Relaxed structures: amorphous As20Sn8Te42Se30

A learned potential made each cell by melting and quenching, and DFT then relaxed it at 0 K.

A cell of the glass, with its volume free (20 As, 30 Se, 8 Sn and 42 Te atoms), relaxed in r2SCAN+rVV10:
100
Lattice="14.7806 0 0 0 14.7806 0 0 0 14.7806" pbc="T T T"
Te 8.661 3.023 0.227
Se 0.049 13.938 0.186
Te 13.032 2.173 0.292
Se 7.756 7.797 0.492
As 13.352 8.192 0.568
As 7.533 0.658 0.775
As 4.628 9.129 0.78
Se 13.729 10.577 0.886
Te 1.039 5.438 1.017
As 1.532 11.975 1.265
Te 8.981 12.162 1.305
Sn 2.002 0.996 1.368
Te 13.186 4.679 1.5
Se 2.498 9.467 1.819
Te 3.645 13.603 1.999
As 13.557 14.198 2.24
Te 9.632 4.075 2.563
Se 3.558 2.693 2.744
Te 6.984 5.198 2.808
Te 11.988 7.763 2.812
Se 6.284 11.512 2.839
Se 6.767 0.863 3.029
Se 0.083 1.297 3.114
As 2.128 4.554 3.283
As 6.433 9.188 3.454
As 9.906 0.938 3.558
Te 0.025 12.263 3.591
Te 10.271 12.973 3.62
Te 4.091 6.141 3.936
Se 8.664 8.951 4.357
Te 14.046 7.127 4.573
Sn 2.562 8.662 4.668
Sn 7.259 13.456 4.705
Sn 1.894 14.277 4.9
Te 12.099 1.089 5.125
Se 2.712 11.554 5.428
Te 0.043 4.498 5.454
Se 8.612 1.325 5.569
Te 7.22 5.489 5.583
Se 5.252 8.98 5.572
As 4.444 2.469 5.732
Se 5.026 0.154 6.089
Te 9.887 4.833 6.074
Te 8.803 10.526 6.328
Sn 5.207 11.563 6.501
Se 14.446 13.559 6.615
Te 2.02 2.253 6.747
Te 11.047 7.288 6.767
Se 13.541 10.111 6.941
As 10.46 1.062 7.198
Te 12.786 3.675 7.266
Sn 1.047 11.284 7.477
Se 9.899 13.521 7.552
As 14.405 8.048 7.822
Se 1.942 8.742 7.853
Se 3.042 5.496 7.961
Te 5.81 3.316 8.057
As 7.82 9.206 8.408
Te 5.073 6.977 8.501
Te 0.016 0.337 8.649
Te 6.544 0.692 8.558
As 11.857 12.736 8.735
Te 9.85 7.722 9.18
Se 12.851 5.242 9.308
Te 4.526 10.902 9.254
Te 2.512 12.862 9.343
As 3.465 3.565 9.376
Se 12.433 0.051 9.827
Te 8.181 11.333 9.99
Se 13.792 8.645 10.124
Te 9.199 3.991 10.249
Se 10.701 11.301 10.41
Se 0.803 2.638 10.69
Te 4.117 7.469 11.041
Te 3.812 0.692 11.141
Te 7.261 2.087 11.086
As 0.476 7.089 11.251
Sn 13.383 3.821 11.377
As 1.122 10.536 11.546
Te 4.178 4.746 11.708
Se 13.951 12.004 11.658
As 7.188 7.039 11.839
Te 8.854 0.059 12.292
As 1.436 0.97 12.342
Te 9.44 5.626 12.432
Se 13.89 5.866 12.825
Te 11.418 2.575 12.871
Te 6.673 13.032 12.852
Se 0.932 8.663 13.06
Te 7.818 9.301 13.065
Te 4.591 10.586 13.234
Se 2.354 11.916 13.197
Sn 12.416 11.124 13.531
As 4.595 14.514 13.551
Te 11.195 8.649 13.824
Se 2.132 2.489 14.038
As 6.405 6.133 14.127
Te 10.871 13.32 14.31
Se 5.649 1.701 14.425
Se 4.142 6.965 14.564

A cell of the glass, with its volume free (20 As, 30 Se, 8 Sn and 42 Te atoms), relaxed in r2SCAN+rVV10:
100
Lattice="14.8621 0 0 0 14.8621 0 0 0 14.8621" pbc="T T T"
Te 6.918 3.114 0.245
Se 14.297 4.411 0.34
Se 3.332 12.983 0.404
Se 12.709 0.635 0.527
As 3.855 10.627 0.596
As 6.441 13.454 0.803
Te 0.141 9.466 0.854
Te 3.612 5.231 0.962
Te 6.455 10.844 1.227
Se 8.834 13.864 1.155
Te 11.583 4.855 1.271
Te 8.806 5.854 1.383
Te 2.152 1.516 2.021
Te 11.606 11.848 2.032
Se 14.543 7.425 2.332
As 13.574 1.838 2.398
Te 9.331 8.366 2.383
Te 14.372 11.604 2.479
As 1.91 4.107 2.589
Te 11.11 2.612 2.926
Se 3.643 7.851 2.9
Sn 8.394 14.481 3.608
Te 2.724 12.112 3.971
Se 6.045 13.518 4.038
Te 6.56 5.627 4.079
As 5.29 0.949 4.247
Se 7.511 1.977 4.227
Se 3.722 4.046 4.194
Se 8.863 11.244 4.195
Te 13.761 14.848 4.312
Te 4.468 9.965 4.351
Sn 0.585 8.763 4.468
Te 1.62 0.631 4.58
As 11.141 11.978 4.586
Te 14.244 4.835 4.674
Te 7.955 7.866 4.8
As 4.076 6.404 4.866
Se 10.571 14.347 4.97
Se 10.571 5.72 5.549
Se 12.791 8.444 5.476
Te 1.269 6.335 6.068
As 12.834 6.174 6.396
Te 7.648 10.958 6.467
Se 4.505 0.966 6.573
Te 9.955 3.501 6.667
Te 3.562 9.161 6.907
Te 13.388 2.15 6.976
Se 14.371 11.518 7.003
Sn 2.21 11.851 7.046
As 7.201 4.442 7.109
As 4.798 13.503 7.254
Te 7.617 13.561 7.361
Se 4.638 4.876 7.542
Se 1.135 14.576 7.727
Te 13.667 9.323 7.978
As 13.567 14.547 8.042
Te 7.456 6.817 8.245
Te 10.131 7.691 8.16
Se 10.386 0.326 8.661
Te 7.188 2.333 8.889
Se 10.616 11.724 8.914
Se 12.977 3.696 8.976
As 10.558 4.106 9.151
Te 1.561 4.326 9.34
Se 4.6 13.778 9.583
As 9.158 13.414 9.741
As 4.133 5.021 9.838
Te 2.316 11.292 10.013
As 9.494 2.048 10.129
Te 4.141 7.689 10.102
Sn 9.894 9.551 10.214
Sn 1.937 14.235 10.33
Te 13.63 0.316 10.587
Te 0.893 7.165 10.571
Te 14.855 9.964 10.827
Se 7.465 9.416 11.099
Se 13.367 6.376 11.331
As 13.008 12.706 11.286
Te 5.37 1.991 11.429
Se 7.746 5.003 11.621
Te 1.298 2.843 11.675
Se 11.794 2.857 12.396
As 11.476 9.803 12.353
Te 10.877 13.654 12.5
Sn 13.96 4.249 12.695
Sn 7.942 7.429 12.666
As 5.863 4.186 12.888
Sn 4.079 7.807 12.914
Se 3.739 10.332 13.074
As 4.207 13.579 13.065
Te 14.738 12.502 13.279
Se 6.603 13.327 13.253
Se 10.042 11.407 13.461
Te 3.781 1.237 13.688
As 10.294 4.201 13.687
Te 1.93 6.304 13.823
Te 10.48 7.874 13.812
Te 0.011 0.271 14.041
Se 9.1 2.201 14.224
Se 6.113 7.295 14.454

A cell of the glass, with its volume free (20 As, 30 Se, 8 Sn and 42 Te atoms), relaxed in r2SCAN+rVV10:
100
Lattice="14.8738 0 0 0 14.8738 0 0 0 14.8738" pbc="T T T"
Te 3.582 8.378 0.084
Se 14.238 9.278 0.054
Te 12.046 14.679 0.156
Te 0.159 0.831 0.479
Se 2.085 4.299 0.626
Te 2.792 1.842 0.77
Se 10.788 11.042 0.811
Te 7.944 8.521 0.883
Te 10.97 6.44 0.959
Te 9.173 14.642 1.043
As 12.838 12.349 1.052
Te 6.223 14.272 1.186
Te 6.659 11.068 1.405
Sn 12.116 8.906 1.537
Te 8.428 3.769 1.617
Te 5.531 3.026 2.167
Te 1.91 11.231 2.268
Te 0.529 6.912 2.474
Te 13.809 3.065 2.663
As 1.224 4.425 2.876
Se 4.726 6.091 3.088
Te 4.892 8.7 3.094
Te 3.306 13.458 3.09
Te 9.565 1.795 3.198
Te 12.473 13.322 3.46
Te 6.002 0.785 3.58
Te 10.417 6.153 3.652
Te 8.192 7.849 4.025
Te 11.895 9.059 4.334
As 1.143 14.353 4.326
As 6.719 5.651 4.373
Te 2.573 9.663 4.449
Te 8.835 12.12 4.495
Te 13.582 11.199 4.852
Te 1.992 1.785 5.217
Te 14.149 2.172 5.31
As 9.646 14.498 5.411
As 0.516 6.77 5.689
Se 13.258 5.797 6.067
Te 6.997 11.095 6.207
Sn 3.594 11.959 6.329
Se 5.699 6.33 6.44
Sn 8.51 3.009 6.502
Se 11.638 13.891 6.645
Te 0.976 13.094 6.655
Se 10.13 6.296 6.843
Se 1.87 5.318 6.937
Se 11.196 2.791 6.952
Se 0.249 8.937 7.024
Se 8.166 0.342 7.126
Se 4.796 2.483 7.301
Se 10.532 10.082 7.513
Sn 7.859 6.521 7.814
Sn 14.461 4.144 7.912
Sn 12.541 7.805 8.208
As 11.19 0.796 8.28
Se 3.633 10.196 8.391
As 8.358 10.586 8.464
Te 5.172 0.052 8.653
As 11.871 11.685 8.814
Se 13.557 1.104 8.884
As 1.714 8.855 8.974
Se 7.96 4.248 9.148
Sn 5.386 3.836 9.339
As 2.579 0.055 9.428
Se 4.098 6.052 9.431
Se 7.471 8.538 9.388
Se 2.197 2.474 9.468
As 0.396 10.895 9.634
Te 14.489 6.299 10.091
Se 13.096 9.984 10.239
Se 10.027 12.401 10.172
Te 6.001 12.544 10.356
Te 13.965 13.938 10.384
Se 11.496 3.732 10.596
Te 10.567 7.149 10.665
As 5.136 6.708 11.498
Se 10.255 0.747 11.584
Te 0.977 2.912 11.722
As 12.485 5.634 11.684
Se 5.306 2.92 11.755
As 3.176 12.01 11.785
Se 3.062 14.541 11.826
Se 0.811 11.294 12.005
Te 3.181 8.391 12.162
As 11.089 13.439 12.17
As 12.098 2.109 12.278
Te 6.9 14.299 12.301
Sn 0.518 0.282 12.56
Te 10.665 9.155 12.587
As 4.335 4.797 12.886
Te 7.948 8.842 12.949
Te 8.269 5.235 13.084
Te 8.794 12.721 13.524
As 8.759 2.768 14.002
As 5.158 10.355 14.173
Se 3.595 12.22 14.157
Se 11.14 3.112 14.288
Se 6.132 5.437 14.445
Te 14.841 6.829 14.589

A cell of the glass, with its volume free (20 As, 30 Se, 8 Sn and 42 Te atoms), relaxed in r2SCAN+rVV10:
100
Lattice="14.9295 0 0 0 14.9295 0 0 0 14.9295" pbc="T T T"
Te 13.148 9.848 0.136
Te 3.764 12.32 0.141
Se 7.401 14.193 0.11
Te 5.818 6.808 0.192
Te 13.576 3.363 0.253
Te 13.953 13.546 0.263
Se 4.345 2.01 0.484
Sn 6.534 11.803 0.469
Te 11.195 0.484 0.8
Se 8.91 8.608 0.78
Te 1.284 0.125 0.895
Se 9.242 2.191 0.899
Te 0.647 4.643 1.638
Sn 5.769 0.25 1.768
Sn 11.241 8.789 1.891
As 13.002 1.77 2.272
Te 3.736 9.353 2.433
Se 11.422 6.303 2.498
Te 4.224 6.648 2.477
Se 14.881 8.462 2.53
As 13.533 12.219 2.533
Se 4.107 13.3 2.529
Se 7.701 11.074 2.706
Te 10.94 12.528 2.7
Sn 13.859 6.235 3.241
Se 7.887 4.69 3.355
Sn 9.03 2.339 3.468
Se 11.669 3.27 3.552
Se 6.8 0.857 3.942
As 2.517 1.743 3.997
Se 11.121 10.287 3.988
As 1.051 9.746 4.294
Te 14.625 13.884 4.347
As 6.469 11.954 4.61
Te 4.076 3.727 4.706
Te 8.098 8.03 4.656
Se 3.313 14.751 5.186
Te 0.299 2.359 5.292
Te 5.2 9.708 5.354
Se 9.693 0.873 5.566
As 8.006 5.553 5.585
Se 2.169 8.009 5.588
As 12.039 1.308 5.659
As 1.081 4.778 5.806
Se 13.794 5.745 5.771
Se 10.368 5.38 6.054
Se 14.287 9.997 6.073
Te 3.222 11.595 6.088
Te 12.796 13.663 6.375
Te 8.328 12.019 6.486
As 7.022 2.61 6.719
Sn 8.706 9.323 7.069
Se 5.413 5.993 7.234
As 3.903 0.913 7.267
As 4.783 3.681 7.267
Se 6.229 0.409 7.419
As 0.742 8.633 7.457
Se 11.147 8.837 7.762
Te 12.468 2.429 8.055
Te 0.695 14.13 8.195
Sn 10.278 4.112 8.272
Te 1.642 4.409 8.41
As 11.644 11.095 8.379
Te 2.286 10.613 8.469
Se 8.085 2.884 8.847
Te 3.348 6.672 8.786
Te 5.089 9.328 8.971
Se 7.61 8.399 9.213
Te 3.303 14.311 9.276
Te 9.065 14.065 9.652
Te 13.775 10.556 9.905
Te 9.633 11.404 10.107
As 14.59 0.546 10.235
Se 10.206 5.556 10.338
Se 12.64 14.087 10.321
Te 13.318 7.95 10.527
Sn 7.483 5.609 10.592
Te 1.27 3.538 11.334
Te 5.058 1.996 11.403
Te 1.89 8.51 11.353
As 4.454 9.165 11.599
Te 11.653 2.785 11.743
Te 6.195 12.437 11.652
As 11.018 8.479 11.836
Se 3.816 11.478 11.87
Te 13.828 4.623 12.046
Se 0.91 14.329 12.022
Te 9.445 0.194 12.15
As 12.087 0.248 12.421
Se 7.935 7.367 12.672
Te 6.683 3.63 12.909
Te 11.468 10.784 13.114
Se 7.343 10.752 13.167
Te 4.329 5.358 13.29
As 1.587 1.254 13.389
As 4.01 0.604 13.479
Se 11.552 6.902 13.535
Te 1.654 7 13.725
As 9.307 6.545 14.432
Te 2.427 9.56 14.827

A cell of the glass, with its volume free (20 As, 30 Se, 8 Sn and 42 Te atoms), relaxed in r2SCAN+rVV10:
100
Lattice="14.8345 0 0 0 14.8345 0 0 0 14.8345" pbc="T T T"
Se 4.296 7.787 0.061
Se 7.675 9.629 0.341
Te 11.052 14.028 0.323
Se 8.526 2.383 0.398
As 2.748 9.567 0.694
As 6.729 11.84 0.853
Se 13.561 0.793 1.206
As 0.555 14.034 1.219
Te 2.7 2.535 1.363
Te 7.701 6.019 1.477
Te 6.395 2.262 1.708
Te 0.502 4.257 1.735
Te 13.039 10.883 1.723
Se 4.701 11.422 2.045
Sn 5.984 8.32 2.245
Te 10.629 7.231 2.441
Te 10.713 12.269 2.594
Se 2.043 0.458 2.689
Se 2.122 8.498 2.785
As 14.098 2.346 3.038
Se 12.056 3.576 3.119
Te 4.369 5.567 3.106
Te 0.076 12.294 3.178
As 6.711 4.38 3.384
Te 13.048 8.223 3.536
Te 10.403 1.526 3.737
Te 8.282 14.041 3.957
Sn 6.484 10.876 4.326
As 2.847 10.256 4.358
Te 9.045 7.804 4.724
Te 5.179 13.52 4.948
Sn 10.499 10.261 5.004
Se 5.393 2.32 5.325
As 2.967 2.609 5.261
Te 2.885 5.246 5.474
Te 12.506 6.134 5.499
Se 4.666 9.249 5.512
Se 2.548 13.277 5.542
Te 14.197 0.545 5.648
Se 0.944 9.396 5.587
Se 13.828 3.836 5.946
Te 9.272 4.638 6.044
As 11.584 0.992 6.105
Se 11.252 13.463 6.362
As 8.827 13.543 6.499
Se 8.458 11.174 6.639
Te 8.484 2.401 7.443
Te 12.086 9.995 7.447
As 5.875 2.823 7.646
Te 5.815 5.439 7.687
Te 5.741 14.104 7.671
Te 2.429 2.085 7.772
Te 13.711 7.236 7.77
Se 8.107 8.012 7.759
Te 14.67 13.626 7.764
As 2.498 14.199 7.755
Te 0.46 4.794 7.859
Te 1.434 10.156 8.048
As 8.371 5.686 8.305
As 3.121 8.03 8.291
Te 5.31 11.385 8.791
Sn 10.124 8.939 9.099
Te 11.998 0.914 9.68
Se 4.858 8.694 9.722
Te 9.473 14.608 9.736
Te 11.428 3.617 9.879
Se 1.836 6.829 9.993
Te 2.896 11.794 10.022
Te 14.147 3.581 10.509
Se 11.344 7.187 10.55
Te 8.314 10.344 10.714
Se 6.231 14.758 10.721
Se 2.757 0.369 10.842
As 4.633 1.786 10.965
Se 12.085 11.918 10.998
Se 7.897 3.279 11.147
As 4.92 5.365 11.571
As 8.184 1.005 11.767
Se 2.083 3.611 11.824
As 3.147 7.159 12.009
Te 0.45 9.84 12.026
Se 6.938 6.65 12.104
Se 14.704 13.809 12.17
As 12.656 0.285 12.403
As 9.98 7.563 12.529
Sn 10.197 11.106 12.535
As 13.598 11.744 12.848
Se 13.618 2.366 12.963
Te 3.285 11.496 12.955
Sn 5.92 9.192 13.051
Sn 1.67 1.367 13.262
Te 1.364 5.669 13.293
Se 4.934 1.673 13.412
Te 5.801 12.735 13.367
Sn 7.983 4.455 13.59
Te 10.718 5.387 13.717
Se 9.127 13.086 13.717
Se 11.309 9.168 13.811
Te 5.008 4.183 13.999
Te 0.425 8.598 14.503

A cell of the glass, with its volume free (20 As, 30 Se, 8 Sn and 42 Te atoms), relaxed in r2SCAN+rVV10:
100
Lattice="14.8188 0 0 0 14.8188 0 0 0 14.8188" pbc="T T T"
As 2.102 4.29 0.322
Se 4.427 10.688 0.317
Sn 13.592 11.365 0.26
Te 9.979 8.547 0.398
Te 6.638 3.316 0.574
Se 3.8 5.978 0.632
Te 3.474 2.046 0.948
Te 9.448 3.515 0.91
Se 12.695 4.392 0.905
As 0.857 8.502 1.333
Te 0.721 0.257 1.39
As 4.556 12.696 1.609
Te 8.169 10.365 1.662
Te 6.481 0.851 1.992
Sn 11.94 1.177 2.143
Se 13.654 9.552 2.125
Te 13.503 13.374 2.25
As 12.905 6.27 2.447
Se 0.562 6.391 2.465
Te 9.634 6.787 2.528
Se 9.931 14.144 2.511
Se 4.821 8.373 2.633
As 4.125 6.173 3.036
Se 2.624 12.015 2.964
As 10.333 10.743 3.089
As 2.346 14.351 3.389
Se 9.518 2.872 3.451
Te 6.596 5.035 3.498
Te 6.417 12.393 3.507
As 8.425 0.745 3.738
Se 1.474 3.215 3.916
Se 5.424 2.809 4.387
Se 12.567 5.275 4.637
Te 10.55 8.526 4.562
Sn 6.656 8.924 4.557
Se 12.943 1.546 4.673
As 9.445 12.331 4.769
Te 0.465 8.828 5.054
Te 0.635 14.186 5.404
Sn 0.1 4.654 5.515
As 11.102 0.444 5.623
Te 11.916 12.741 5.604
Se 6.506 6.389 5.678
As 2.325 1.927 5.949
Te 5.161 14.179 6.045
Se 4.682 10.081 6.165
Te 4.178 4.008 6.327
Te 1.625 6.77 6.521
As 2.109 12.248 6.472
Se 9.33 4.153 6.79
Te 8.947 10.704 6.996
Te 14.736 10.746 6.954
As 11.592 3.398 7.437
Te 11.617 9.689 7.64
Te 0.589 2.902 7.676
Sn 7.832 1.542 7.819
Te 6.125 12.088 7.755
Se 11.318 1.074 8.006
Te 4.493 8.327 8.025
As 9.84 12.997 8.056
Se 5.692 3.338 8.29
Te 3.903 0.519 8.39
Se 13.448 13.132 8.67
Te 2.389 13.024 8.969
Sn 12.905 6.678 9.102
Se 8.812 7.261 9.132
Se 0.774 8.305 9.202
Sn 9.022 4.715 9.293
As 11.592 11.739 9.4
Te 7.757 13.644 9.633
Se 3.199 5.454 9.676
Se 11.521 4.114 9.78
Te 6.2 9.599 9.899
Se 7.922 2.687 10.332
Se 14.123 1.514 10.714
Se 14.448 5.222 10.736
Te 0.172 10.275 10.846
As 1.457 6.689 10.97
Sn 14.589 13.728 11.05
Te 8.99 10.483 11.094
As 9.457 7.935 11.384
Se 11.882 7.895 11.355
As 4.124 4.082 11.462
Te 4.645 11.338 11.477
Te 5.54 6.304 11.759
Te 11.481 13.432 11.956
Te 5.852 0.166 12.54
Se 2.037 4.221 12.763
Te 9.502 4.854 12.875
As 1.592 9.547 12.915
Te 13.817 1.782 13.196
Te 11.174 0.936 13.464
As 6.222 10.801 13.496
Te 11.298 11.074 13.478
Te 3.333 0.264 13.637
Te 11.995 5.93 13.563
Te 7.239 6.284 13.918
Se 0.044 7.954 13.932
Se 1.146 11.619 14.109
Te 7.19 13.211 14.163
